Relaxed surfaces of MoWS2Te2 (Pmma)

Miller indices refer to the conventional cell with roughly a = 13.5 Å, b = 3.3 Å, c = 5.8 Å. A slab's termination, or an adsorbate's site, needn't be the most stable one. Unless it was free, the lattice is the bulk crystal's, which may come from another functional.

A (100) slab (2 Mo, 4 S, 4 Te and 2 W atoms), relaxed in r2SCAN+rVV10:
12
Lattice="3.3471 0 0 0 5.772 0 0 0 25.2423" pbc="T T F"
Te 1.674 1.193 7.369
S 0 4.104 7.689
Mo 0 2.246 9.214
W 1.674 4.968 9.215
S 0 4.102 10.74
Te 1.674 1.197 11.065
Te 1.674 4.575 14.178
S 0 1.67 14.503
W 1.674 0.804 16.027
Mo 0 3.526 16.029
S 0 1.668 17.553
Te 1.674 4.579 17.873
